Relaxed surfaces of MnTi4O10 (I41/a)

Miller indices refer to the conventional cell with roughly a = 8.4 Å, c = 9.5 Å. A slab's termination, or an adsorbate's site, needn't be the most stable one. Unless it was free, the lattice is the bulk crystal's, which may come from another functional.

A (211) slab with H2O added as an adsorbate (2 H, 6 Mn, 61 O and 24 Ti atoms), relaxed in r2SCAN with the first 30 atoms held:
93
Lattice="7.5935 0 0 1.1759 12.5831 0 0 0 24.1121" pbc="T T F"
O 4.774 2.475 6.141
O 0.068 0.043 6.155
O 2.076 5.167 6.151
O 6.745 7.576 6.205
O 4.024 10.089 6.174
O 6.814 4.794 6.813
O 1.231 9.79 6.844
O 2.102 2.313 6.887
O 3.971 7.253 6.869
O 6.033 12.386 6.873
Ti 1.02 3.975 7.007
Ti 7.766 11.463 7.045
Mn 3.717 1.328 7.057
Ti 5.728 6.361 7.112
Ti 2.952 8.929 7.074
O 7.284 2.469 7.496
Ti 5.554 3.371 7.495
O 6.454 10.008 7.547
Ti 0.808 0.96 7.57
O 4.398 4.929 7.553
Mn 2.818 5.964 7.624
O 1.638 7.433 7.59
Ti 7.596 8.42 7.577
Ti 4.83 10.98 7.572
O 3.685 12.57 7.566
O 4.421 2.09 8.483
O 1.648 4.677 8.517
O 8.404 12.151 8.541
O 6.37 7.074 8.617
O 3.604 9.68 8.557
O 5.913 3.741 9.602
O 3.162 6.303 9.559
O 7.856 8.745 9.592
O 5.114 11.365 9.621
O 1.075 1.262 9.666
Ti 4.725 2.442 10.448
O 5.836 0.87 10.519
Ti 1.97 5.011 10.488
O 7.911 6.009 10.527
Mn 6.724 7.493 10.456
O 5.137 8.514 10.516
Ti 3.97 10.091 10.497
Ti 8.757 12.561 10.506
O 3.099 3.419 10.572
O 2.264 11.005 10.561
O 2.7 8.641 11.047
O 3.487 1.031 11.103
O 0.711 3.636 11.103
Ti 6.659 4.589 11.089
O 5.547 6.171 11.078
Ti 3.848 7.154 11.076
Ti 0.958 9.586 11.103
O 7.41 11.104 11.058
Mn 5.848 12.125 11.156
Ti 1.866 2.047 11.313
O 5.486 3.261 12.007
O 2.72 5.786 11.98
O 7.42 8.281 11.978
O 4.704 10.87 12.014
O 0.606 0.721 12.092
O 6.219 12.497 13.004
O 6.886 4.961 13.119
O 4.139 7.465 13.057
O 1.339 9.941 13.052
O 2.124 2.344 13.18
Ti 5.715 3.533 13.902
Mn 0.998 1.091 13.992
Ti 2.963 6.015 13.993
O 1.235 7.029 13.971
Ti 7.692 8.647 14.018
Ti 4.939 11.19 14.032
O 3.329 12.171 14.031
O 6.985 2.116 14.085
O 4.098 4.538 14.072
O 6.077 9.587 14.067
Ti 5.684 0.606 14.516
Mn 7.668 5.728 14.493
Ti 1.994 10.68 14.542
Ti 4.757 8.128 14.565
O 4.589 2.189 14.735
O 1.629 4.741 14.684
O 6.503 7.212 14.741
O 3.716 9.806 14.77
O 8.585 12.335 14.761
Ti 2.819 3.091 15.053
O 3.688 6.933 15.431
O 0.926 9.498 15.426
O 5.794 12.023 15.416
O 1.638 1.808 15.524
O 6.619 4.487 15.517
H 7.215 3.863 15.956
O 3.238 3.726 16.686
H 3.701 4.541 16.909

A (211) slab with H2O added as an adsorbate (2 H, 6 Mn, 61 O and 24 Ti atoms), relaxed in r2SCAN with the first 30 atoms held:
93
Lattice="7.5935 0 0 1.1759 12.5831 0 0 0 24.1121" pbc="T T F"
O 4.774 2.475 6.141
O 0.068 0.043 6.155
O 2.076 5.167 6.151
O 6.745 7.576 6.205
O 4.024 10.089 6.174
O 6.814 4.794 6.813
O 1.231 9.79 6.844
O 2.102 2.313 6.887
O 3.971 7.253 6.869
O 6.033 12.386 6.873
Ti 1.02 3.975 7.007
Ti 7.766 11.463 7.045
Mn 3.717 1.328 7.057
Ti 5.728 6.361 7.112
Ti 2.952 8.929 7.074
O 7.284 2.469 7.496
Ti 5.554 3.371 7.495
O 6.454 10.008 7.547
Ti 0.808 0.96 7.57
O 4.398 4.929 7.553
Mn 2.818 5.964 7.624
O 1.638 7.433 7.59
Ti 7.596 8.42 7.577
Ti 4.83 10.98 7.572
O 3.685 12.57 7.566
O 4.421 2.09 8.483
O 1.648 4.677 8.517
O 8.404 12.151 8.541
O 6.37 7.074 8.617
O 3.604 9.68 8.557
O 1.069 1.257 9.61
O 5.917 3.739 9.593
O 3.162 6.301 9.567
O 7.852 8.755 9.6
O 5.133 11.364 9.647
Ti 4.741 2.476 10.488
O 3.081 3.414 10.524
Ti 1.953 5.028 10.495
O 7.912 6.016 10.524
Mn 6.726 7.488 10.461
O 5.14 8.515 10.532
Ti 4.002 10.094 10.5
O 2.261 10.987 10.549
Ti 8.699 12.482 10.516
O 5.837 0.88 10.558
O 3.476 1.033 11.104
Ti 1.835 2.016 11.102
O 0.701 3.624 11.079
Ti 6.638 4.57 11.1
O 5.55 6.173 11.086
Ti 3.849 7.136 11.091
O 2.703 8.63 11.05
Ti 0.99 9.541 11.119
O 7.427 11.121 11.122
Mn 5.839 12.153 11.22
O 0.656 0.716 12.029
O 5.445 3.327 11.993
O 2.712 5.787 11.992
O 7.435 8.263 11.991
O 4.699 10.876 12.032
O 2.134 2.36 13.097
O 6.942 4.958 13.118
O 4.14 7.467 13.073
O 1.373 9.909 13.057
O 6.176 12.548 13.088
Mn 0.94 1.059 13.934
O 6.943 2.088 13.939
Ti 2.963 6.073 14.039
Ti 7.719 8.635 14.045
O 3.328 12.191 14.04
Ti 5.795 3.635 14.053
O 4.053 4.546 14.09
O 1.253 7.028 14.055
O 6.102 9.606 14.077
Ti 4.978 11.225 14.052
Ti 2.024 10.675 14.532
Ti 2.729 3.059 14.613
Mn 7.634 5.691 14.561
Ti 4.78 8.157 14.567
Ti 5.659 0.686 14.682
O 1.662 4.715 14.748
O 8.589 12.344 14.695
O 4.527 2.255 14.835
O 6.509 7.222 14.752
O 3.731 9.82 14.774
O 6.579 4.499 15.445
O 0.938 9.529 15.438
O 1.598 1.888 15.463
O 3.711 6.978 15.454
O 5.783 12.016 15.479
H 7.492 1.571 16.455
O 6.541 1.414 16.619
H 6.197 2.268 16.91

A (211) slab with H2O added as an adsorbate (2 H, 6 Mn, 61 O and 24 Ti atoms), relaxed in r2SCAN with the first 30 atoms held:
93
Lattice="7.5935 0 0 1.1759 12.5831 0 0 0 24.1121" pbc="T T F"
O 4.774 2.475 6.141
O 0.068 0.043 6.155
O 2.076 5.167 6.151
O 6.745 7.576 6.205
O 4.024 10.089 6.174
O 6.814 4.794 6.813
O 1.231 9.79 6.844
O 2.102 2.313 6.887
O 3.971 7.253 6.869
O 6.033 12.386 6.873
Ti 1.02 3.975 7.007
Ti 7.766 11.463 7.045
Mn 3.717 1.328 7.057
Ti 5.728 6.361 7.112
Ti 2.952 8.929 7.074
O 7.284 2.469 7.496
Ti 5.554 3.371 7.495
O 6.454 10.008 7.547
Ti 0.808 0.96 7.57
O 4.398 4.929 7.553
Mn 2.818 5.964 7.624
O 1.638 7.433 7.59
Ti 7.596 8.42 7.577
Ti 4.83 10.98 7.572
O 3.685 12.57 7.566
O 4.421 2.09 8.483
O 1.648 4.677 8.517
O 8.404 12.151 8.541
O 6.37 7.074 8.617
O 3.604 9.68 8.557
O 1.059 1.264 9.623
O 5.919 3.752 9.638
O 3.167 6.308 9.558
O 7.859 8.749 9.594
O 5.117 11.357 9.622
O 5.823 0.88 10.524
Ti 4.762 2.508 10.499
O 3.084 3.414 10.537
Ti 1.942 5.021 10.485
O 7.923 6.025 10.55
Mn 6.729 7.482 10.454
O 5.137 8.508 10.513
Ti 3.98 10.079 10.498
O 2.256 10.994 10.549
Ti 8.697 12.51 10.523
O 3.46 1.02 11.082
Ti 1.848 2.006 11.126
O 0.709 3.634 11.103
O 5.562 6.173 11.105
Ti 3.858 7.134 11.076
O 2.702 8.633 11.062
Ti 0.982 9.568 11.101
O 7.412 11.12 11.079
Ti 6.648 4.57 11.203
Mn 5.821 12.147 11.153
O 5.469 3.296 12.036
O 2.745 5.771 11.977
O 7.412 8.29 11.976
O 4.695 10.875 12.011
O 0.618 0.732 12.051
O 1.338 9.945 13.049
O 6.172 12.548 13.003
O 2.142 2.339 13.108
O 4.154 7.462 13.068
O 6.973 4.969 13.205
O 1.232 7.018 13.948
Mn 0.962 1.059 13.999
Ti 2.947 6.045 13.973
Ti 7.69 8.601 13.979
Ti 4.947 11.187 14.038
O 3.304 12.159 14.03
O 6.98 2.096 14.076
Ti 5.845 3.684 14.147
O 4.093 4.568 14.116
O 6.065 9.588 14.051
Ti 5.641 0.675 14.508
Ti 1.977 10.665 14.548
Ti 2.776 3.041 14.617
Ti 4.745 8.141 14.582
O 1.702 4.708 14.735
Mn 7.677 5.721 14.723
O 4.563 2.236 14.821
O 6.49 7.249 14.795
O 3.708 9.816 14.789
O 8.572 12.349 14.758
O 0.923 9.457 15.426
O 5.8 12.026 15.408
O 1.713 1.854 15.472
O 6.579 4.524 15.546
O 3.605 6.999 15.45
H 1.755 6.601 16.461
O 0.796 6.446 16.554
H 8.018 7.332 16.676

A (211) slab with H2O added as an adsorbate (2 H, 6 Mn, 61 O and 24 Ti atoms), relaxed in r2SCAN with the first 30 atoms held:
93
Lattice="7.5935 0 0 1.1759 12.5831 0 0 0 24.1121" pbc="T T F"
O 4.774 2.475 6.141
O 0.068 0.043 6.155
O 2.076 5.167 6.151
O 6.745 7.576 6.205
O 4.024 10.089 6.174
O 6.814 4.794 6.813
O 1.231 9.79 6.844
O 2.102 2.313 6.887
O 3.971 7.253 6.869
O 6.033 12.386 6.873
Ti 1.02 3.975 7.007
Ti 7.766 11.463 7.045
Mn 3.717 1.328 7.057
Ti 5.728 6.361 7.112
Ti 2.952 8.929 7.074
O 7.284 2.469 7.496
Ti 5.554 3.371 7.495
O 6.454 10.008 7.547
Ti 0.808 0.96 7.57
O 4.398 4.929 7.553
Mn 2.818 5.964 7.624
O 1.638 7.433 7.59
Ti 7.596 8.42 7.577
Ti 4.83 10.98 7.572
O 3.685 12.57 7.566
O 4.421 2.09 8.483
O 1.648 4.677 8.517
O 8.404 12.151 8.541
O 6.37 7.074 8.617
O 3.604 9.68 8.557
O 1.067 1.255 9.607
O 5.907 3.743 9.604
O 3.161 6.306 9.571
O 7.865 8.754 9.624
O 5.121 11.352 9.614
O 5.82 0.868 10.504
Ti 4.74 2.478 10.494
O 3.082 3.417 10.535
Ti 1.951 5.034 10.498
O 7.914 6.018 10.533
Mn 6.739 7.492 10.461
O 5.139 8.505 10.525
Ti 3.978 10.064 10.491
Ti 8.696 12.481 10.511
O 2.265 10.995 10.573
O 3.459 1.022 11.076
Ti 1.829 2.019 11.097
O 0.699 3.627 11.066
Ti 6.634 4.562 11.118
O 5.554 6.166 11.092
Ti 3.861 7.122 11.098
O 2.708 8.634 11.078
O 7.421 11.116 11.096
Mn 5.826 12.14 11.139
Ti 0.99 9.548 11.179
O 0.595 0.764 12.025
O 5.465 3.294 12.008
O 2.716 5.781 11.999
O 7.435 8.259 12.003
O 4.722 10.856 11.997
O 6.17 12.555 12.984
O 2.114 2.367 13.094
O 6.952 4.942 13.133
O 4.155 7.45 13.076
O 1.36 9.934 13.129
Mn 0.94 1.049 13.931
O 3.299 12.167 13.915
Ti 4.923 11.186 13.989
O 6.959 2.102 14.06
Ti 5.808 3.658 14.111
O 4.063 4.539 14.11
Ti 2.967 6.07 14.051
O 1.27 7.035 14.062
Ti 7.742 8.659 14.053
O 6.104 9.605 14.065
Ti 5.618 0.667 14.496
Ti 2.739 3.045 14.611
Mn 7.648 5.702 14.565
Ti 4.805 8.139 14.565
O 6.518 7.222 14.747
Ti 2.011 10.7 14.704
O 8.546 12.363 14.697
O 4.543 2.237 14.811
O 1.669 4.703 14.753
O 3.744 9.815 14.776
O 5.74 12.046 15.395
O 1.715 1.777 15.457
O 6.579 4.553 15.471
O 3.721 6.978 15.459
O 0.914 9.499 15.502
H 1.583 0.046 16.448
O 2.709 11.666 16.611
H 3.61 11.411 16.845

A (211) slab with NH3 added as an adsorbate (3 H, 6 Mn, 1 N, 60 O and 24 Ti atoms), relaxed in r2SCAN with the first 30 atoms held:
94
Lattice="7.5935 0 0 1.1759 12.5831 0 0 0 24.1121" pbc="T T F"
O 4.774 2.475 6.141
O 0.068 0.043 6.155
O 2.076 5.167 6.151
O 6.745 7.576 6.205
O 4.024 10.089 6.174
O 6.814 4.794 6.813
O 1.231 9.79 6.844
O 2.102 2.313 6.887
O 3.971 7.253 6.869
O 6.033 12.386 6.873
Ti 1.02 3.975 7.007
Ti 7.766 11.463 7.045
Mn 3.717 1.328 7.057
Ti 5.728 6.361 7.112
Ti 2.952 8.929 7.074
O 7.284 2.469 7.496
Ti 5.554 3.371 7.495
O 6.454 10.008 7.547
Ti 0.808 0.96 7.57
O 4.398 4.929 7.553
Mn 2.818 5.964 7.624
O 1.638 7.433 7.59
Ti 7.596 8.42 7.577
Ti 4.83 10.98 7.572
O 3.685 12.57 7.566
O 4.421 2.09 8.483
O 1.648 4.677 8.517
O 8.404 12.151 8.541
O 6.37 7.074 8.617
O 3.604 9.68 8.557
O 1.071 1.261 9.643
O 5.91 3.744 9.598
O 3.165 6.302 9.563
O 7.854 8.749 9.598
O 5.117 11.359 9.624
O 5.83 0.871 10.521
Ti 4.74 2.476 10.492
Ti 1.953 5.02 10.49
O 7.914 6.015 10.526
Mn 6.728 7.485 10.46
O 5.14 8.513 10.525
Ti 3.979 10.083 10.501
Ti 8.718 12.516 10.519
O 3.089 3.419 10.556
O 2.261 10.998 10.558
O 2.7 8.636 11.047
O 3.473 1.029 11.096
O 0.707 3.627 11.083
Ti 6.639 4.564 11.104
O 5.551 6.171 11.09
Ti 3.852 7.139 11.078
Ti 0.974 9.561 11.108
O 7.416 11.114 11.079
Ti 1.842 2.019 11.179
Mn 5.833 12.137 11.153
O 5.485 3.289 12.004
O 2.712 5.795 11.986
O 7.432 8.274 11.989
O 4.703 10.873 12.017
O 0.624 0.73 12.061
O 6.197 12.535 13
O 6.952 4.96 13.114
O 4.134 7.483 13.065
O 1.357 9.94 13.055
O 2.14 2.36 13.151
Mn 0.988 1.084 13.997
Ti 2.964 6.055 13.999
O 1.265 7.056 14.043
Ti 7.718 8.645 14.032
Ti 4.963 11.2 14.042
O 3.332 12.179 14.031
O 6.993 2.11 14.059
Ti 5.824 3.654 14.079
O 4.085 4.555 14.057
O 6.091 9.605 14.072
Ti 5.674 0.667 14.495
Mn 7.646 5.719 14.54
Ti 2.008 10.692 14.537
Ti 4.771 8.149 14.565
Ti 2.789 3.074 14.739
O 1.662 4.739 14.708
O 6.511 7.237 14.741
O 4.594 2.239 14.805
O 3.729 9.822 14.789
O 8.588 12.359 14.753
O 3.727 6.938 15.448
O 0.934 9.531 15.438
O 5.814 12.051 15.413
O 1.694 1.832 15.498
O 6.578 4.566 15.457
N 3.268 3.793 16.834
H 3.898 4.59 16.797
H 2.423 4.085 17.312
H 3.704 3.063 17.387

A (211) slab with NH3 added as an adsorbate (3 H, 6 Mn, 1 N, 60 O and 24 Ti atoms), relaxed in r2SCAN with the first 30 atoms held:
94
Lattice="7.5935 0 0 1.1759 12.5831 0 0 0 24.1121" pbc="T T F"
O 4.774 2.475 6.141
O 0.068 0.043 6.155
O 2.076 5.167 6.151
O 6.745 7.576 6.205
O 4.024 10.089 6.174
O 6.814 4.794 6.813
O 1.231 9.79 6.844
O 2.102 2.313 6.887
O 3.971 7.253 6.869
O 6.033 12.386 6.873
Ti 1.02 3.975 7.007
Ti 7.766 11.463 7.045
Mn 3.717 1.328 7.057
Ti 5.728 6.361 7.112
Ti 2.952 8.929 7.074
O 7.284 2.469 7.496
Ti 5.554 3.371 7.495
O 6.454 10.008 7.547
Ti 0.808 0.96 7.57
O 4.398 4.929 7.553
Mn 2.818 5.964 7.624
O 1.638 7.433 7.59
Ti 7.596 8.42 7.577
Ti 4.83 10.98 7.572
O 3.685 12.57 7.566
O 4.421 2.09 8.483
O 1.648 4.677 8.517
O 8.404 12.151 8.541
O 6.37 7.074 8.617
O 3.604 9.68 8.557
O 1.064 1.256 9.61
O 5.91 3.742 9.601
O 3.162 6.306 9.567
O 7.865 8.754 9.621
O 5.12 11.353 9.617
O 5.825 0.871 10.511
Ti 4.741 2.48 10.493
O 3.083 3.418 10.535
Ti 1.952 5.032 10.497
O 7.916 6.017 10.53
Mn 6.74 7.493 10.458
O 5.14 8.51 10.524
Ti 3.978 10.068 10.494
Ti 8.699 12.483 10.515
O 2.264 10.996 10.571
O 3.462 1.024 11.072
Ti 1.83 2.017 11.1
O 0.701 3.627 11.068
Ti 6.635 4.565 11.113
O 5.554 6.166 11.084
Ti 3.862 7.125 11.088
O 2.709 8.634 11.077
O 7.419 11.117 11.095
Mn 5.826 12.142 11.14
Ti 0.987 9.548 11.179
O 0.614 0.752 12.035
O 5.467 3.301 12.007
O 2.718 5.786 11.996
O 7.431 8.256 11.998
O 4.713 10.869 12.005
O 6.169 12.561 12.983
O 2.129 2.368 13.091
O 6.96 4.951 13.128
O 4.17 7.449 13.064
O 1.351 9.936 13.12
Mn 0.951 1.067 13.952
O 6.971 2.116 14.049
Ti 2.978 6.084 14.044
Ti 4.947 11.193 14.001
O 3.312 12.178 13.984
Ti 5.819 3.674 14.11
O 4.079 4.559 14.114
O 1.282 7.05 14.059
Ti 7.759 8.672 14.054
O 6.116 9.618 14.067
Ti 5.631 0.684 14.484
Ti 4.822 8.146 14.546
Ti 2.753 3.064 14.6
Mn 7.66 5.716 14.556
O 1.681 4.722 14.742
O 6.529 7.23 14.744
O 3.755 9.811 14.748
Ti 2.036 10.713 14.697
O 8.549 12.381 14.699
O 4.554 2.25 14.808
O 5.779 12.052 15.397
O 1.708 1.832 15.459
O 6.595 4.564 15.47
O 3.731 7.002 15.452
O 0.92 9.503 15.503
H 2.855 12.486 16.643
N 2.606 11.502 16.736
H 3.393 11.017 17.15
H 1.822 11.433 17.376

A (211) slab with NH3 added as an adsorbate (3 H, 6 Mn, 1 N, 60 O and 24 Ti atoms), relaxed in r2SCAN with the first 30 atoms held:
94
Lattice="7.5935 0 0 1.1759 12.5831 0 0 0 24.1121" pbc="T T F"
O 4.774 2.475 6.141
O 0.068 0.043 6.155
O 2.076 5.167 6.151
O 6.745 7.576 6.205
O 4.024 10.089 6.174
O 6.814 4.794 6.813
O 1.231 9.79 6.844
O 2.102 2.313 6.887
O 3.971 7.253 6.869
O 6.033 12.386 6.873
Ti 1.02 3.975 7.007
Ti 7.766 11.463 7.045
Mn 3.717 1.328 7.057
Ti 5.728 6.361 7.112
Ti 2.952 8.929 7.074
O 7.284 2.469 7.496
Ti 5.554 3.371 7.495
O 6.454 10.008 7.547
Ti 0.808 0.96 7.57
O 4.398 4.929 7.553
Mn 2.818 5.964 7.624
O 1.638 7.433 7.59
Ti 7.596 8.42 7.577
Ti 4.83 10.98 7.572
O 3.685 12.57 7.566
O 4.421 2.09 8.483
O 1.648 4.677 8.517
O 8.404 12.151 8.541
O 6.37 7.074 8.617
O 3.604 9.68 8.557
O 1.057 1.268 9.622
O 5.914 3.747 9.64
O 3.168 6.315 9.564
O 7.861 8.75 9.595
O 5.121 11.353 9.618
O 5.827 0.88 10.517
Ti 4.792 2.537 10.483
O 3.083 3.421 10.53
Ti 1.917 5.008 10.464
Mn 6.733 7.482 10.457
O 5.136 8.51 10.517
Ti 3.972 10.088 10.498
Ti 8.699 12.525 10.524
O 7.933 6.038 10.558
O 2.257 10.998 10.551
O 3.45 1.004 11.067
Ti 1.879 2.004 11.116
O 0.712 3.641 11.106
O 5.56 6.178 11.105
Ti 3.867 7.145 11.066
O 2.706 8.637 11.081
Ti 0.974 9.574 11.1
O 7.415 11.124 11.081
Mn 5.822 12.154 11.142
Ti 6.655 4.586 11.303
O 5.449 3.275 12.047
O 2.745 5.77 11.985
O 7.414 8.296 11.981
O 4.695 10.884 12.009
O 0.621 0.742 12.056
O 6.172 12.564 12.992
O 2.172 2.341 13.101
O 4.177 7.447 13.113
O 1.341 9.95 13.051
O 6.951 4.969 13.172
Ti 2.909 5.982 13.888
Mn 0.973 1.082 13.984
O 1.245 7.055 13.959
Ti 7.72 8.602 13.998
O 6.032 9.569 14.022
Ti 4.943 11.216 14.024
O 3.318 12.179 14.025
O 7.004 2.116 14.077
O 4.128 4.613 14.14
Ti 5.904 3.732 14.16
Ti 5.653 0.697 14.489
Ti 1.981 10.688 14.54
Ti 2.813 3.034 14.614
Ti 4.794 8.192 14.574
O 1.721 4.702 14.689
O 8.583 12.372 14.743
O 4.587 2.255 14.82
O 3.711 9.832 14.799
Mn 7.737 5.795 14.88
O 6.49 7.282 14.858
O 0.909 9.51 15.422
O 5.821 12.036 15.391
O 1.735 1.874 15.468
O 3.526 7.045 15.527
O 6.615 4.53 15.589
H 2.711 7.038 16.101
N 0.916 6.396 16.539
H 7.909 7.133 16.904
H 0.818 5.613 17.182

A (211) slab with NH3 added as an adsorbate (3 H, 6 Mn, 1 N, 60 O and 24 Ti atoms), relaxed in r2SCAN with the first 30 atoms held:
94
Lattice="7.5935 0 0 1.1759 12.5831 0 0 0 24.1121" pbc="T T F"
O 4.774 2.475 6.141
O 0.068 0.043 6.155
O 2.076 5.167 6.151
O 6.745 7.576 6.205
O 4.024 10.089 6.174
O 6.814 4.794 6.813
O 1.231 9.79 6.844
O 2.102 2.313 6.887
O 3.971 7.253 6.869
O 6.033 12.386 6.873
Ti 1.02 3.975 7.007
Ti 7.766 11.463 7.045
Mn 3.717 1.328 7.057
Ti 5.728 6.361 7.112
Ti 2.952 8.929 7.074
O 7.284 2.469 7.496
Ti 5.554 3.371 7.495
O 6.454 10.008 7.547
Ti 0.808 0.96 7.57
O 4.398 4.929 7.553
Mn 2.818 5.964 7.624
O 1.638 7.433 7.59
Ti 7.596 8.42 7.577
Ti 4.83 10.98 7.572
O 3.685 12.57 7.566
O 4.421 2.09 8.483
O 1.648 4.677 8.517
O 8.404 12.151 8.541
O 6.37 7.074 8.617
O 3.604 9.68 8.557
O 1.059 1.263 9.621
O 5.917 3.751 9.638
O 3.166 6.306 9.559
O 7.857 8.749 9.595
O 5.119 11.356 9.621
O 5.826 0.88 10.521
Ti 4.771 2.514 10.493
O 3.086 3.416 10.536
Ti 1.943 5.021 10.487
O 7.923 6.026 10.55
Mn 6.73 7.482 10.457
O 5.139 8.51 10.518
Ti 3.981 10.079 10.498
O 2.257 10.996 10.55
Ti 8.699 12.512 10.523
O 3.46 1.018 11.074
Ti 1.856 2.007 11.117
O 0.71 3.633 11.098
O 5.56 6.175 11.106
Ti 3.857 7.134 11.074
O 2.702 8.635 11.055
Ti 0.983 9.568 11.099
O 7.414 11.121 11.08
Mn 5.823 12.15 11.147
Ti 6.655 4.576 11.219
O 5.465 3.289 12.037
O 2.74 5.777 11.982
O 7.423 8.287 11.982
O 4.697 10.88 12.012
O 0.622 0.735 12.051
O 1.35 9.948 13.046
O 6.178 12.555 12.998
O 2.149 2.345 13.098
O 4.146 7.475 13.063
O 6.974 4.969 13.185
Mn 0.972 1.07 13.993
Ti 2.962 6.056 13.984
O 1.25 7.032 13.992
Ti 7.704 8.616 13.988
Ti 4.957 11.201 14.033
O 3.318 12.176 14.03
O 6.99 2.107 14.073
Ti 5.859 3.696 14.131
O 4.104 4.575 14.113
O 6.08 9.605 14.053
Ti 5.651 0.686 14.498
Ti 1.99 10.679 14.539
Ti 2.79 3.049 14.601
Ti 4.758 8.158 14.566
O 1.713 4.709 14.741
Mn 7.687 5.734 14.739
O 4.574 2.245 14.818
O 6.493 7.258 14.776
O 3.72 9.83 14.786
O 8.582 12.363 14.753
O 3.651 7.001 15.45
O 0.932 9.49 15.426
O 5.813 12.041 15.406
O 1.724 1.87 15.469
O 6.58 4.526 15.553
N 0.717 6.361 16.6
H 1.694 6.652 16.568
H 7.746 7.145 16.907
H 0.6 5.582 17.238

A (211) slab (6 Mn, 60 O and 24 Ti atoms), relaxed in r2SCAN with the first 30 atoms held:
90
Lattice="7.5935 0 0 1.1759 12.5831 0 0 0 24.1121" pbc="T T F"
O 4.774 2.475 6.141
O 0.068 0.043 6.155
O 2.076 5.167 6.151
O 6.745 7.576 6.205
O 4.024 10.089 6.174
O 6.814 4.794 6.813
O 1.231 9.79 6.844
O 2.102 2.313 6.887
O 3.971 7.253 6.869
O 6.033 12.386 6.873
Ti 1.02 3.975 7.007
Ti 7.766 11.463 7.045
Mn 3.717 1.328 7.057
Ti 5.728 6.361 7.112
Ti 2.952 8.929 7.074
O 7.284 2.469 7.496
Ti 5.554 3.371 7.495
O 6.454 10.008 7.547
Ti 0.808 0.96 7.57
O 4.398 4.929 7.553
Mn 2.818 5.964 7.624
O 1.638 7.433 7.59
Ti 7.596 8.42 7.577
Ti 4.83 10.98 7.572
O 3.685 12.57 7.566
O 4.421 2.09 8.483
O 1.648 4.677 8.517
O 8.404 12.151 8.541
O 6.37 7.074 8.617
O 3.604 9.68 8.557
O 1.067 1.259 9.617
O 5.913 3.747 9.603
O 3.166 6.305 9.569
O 7.858 8.752 9.599
O 5.122 11.358 9.624
O 5.829 0.876 10.52
Ti 4.745 2.484 10.495
O 3.087 3.421 10.539
Ti 1.957 5.033 10.498
O 7.918 6.02 10.532
Mn 6.732 7.486 10.462
O 5.143 8.513 10.529
Ti 3.985 10.079 10.501
Ti 8.705 12.498 10.521
O 2.262 10.996 10.557
O 3.468 1.029 11.082
Ti 1.835 2.017 11.115
O 0.705 3.628 11.075
Ti 6.64 4.564 11.116
O 5.556 6.173 11.096
Ti 3.856 7.133 11.093
O 2.705 8.635 11.057
Ti 0.982 9.553 11.114
O 7.419 11.118 11.086
Mn 5.829 12.145 11.153
O 0.627 0.744 12.045
O 5.473 3.302 12.008
O 2.724 5.79 11.997
O 7.44 8.274 11.991
O 4.703 10.88 12.015
O 6.19 12.557 13
O 2.144 2.37 13.098
O 6.967 4.958 13.131
O 4.156 7.48 13.075
O 1.365 9.949 13.058
Mn 0.974 1.084 13.989
Ti 2.984 6.087 14.045
Ti 7.731 8.651 14.042
Ti 4.966 11.211 14.038
O 3.33 12.197 14.024
O 6.988 2.118 14.059
Ti 5.832 3.677 14.118
O 4.1 4.579 14.115
O 1.28 7.06 14.051
O 6.108 9.623 14.067
Ti 5.657 0.688 14.504
Ti 2.015 10.703 14.541
Ti 2.771 3.073 14.607
Mn 7.668 5.72 14.558
Ti 4.795 8.168 14.569
O 1.689 4.734 14.73
O 6.527 7.244 14.741
O 8.591 12.378 14.746
O 4.572 2.254 14.801
O 3.737 9.84 14.773
O 0.942 9.543 15.44
O 5.815 12.054 15.41
O 1.716 1.881 15.463
O 6.61 4.569 15.473
O 3.725 7.002 15.459
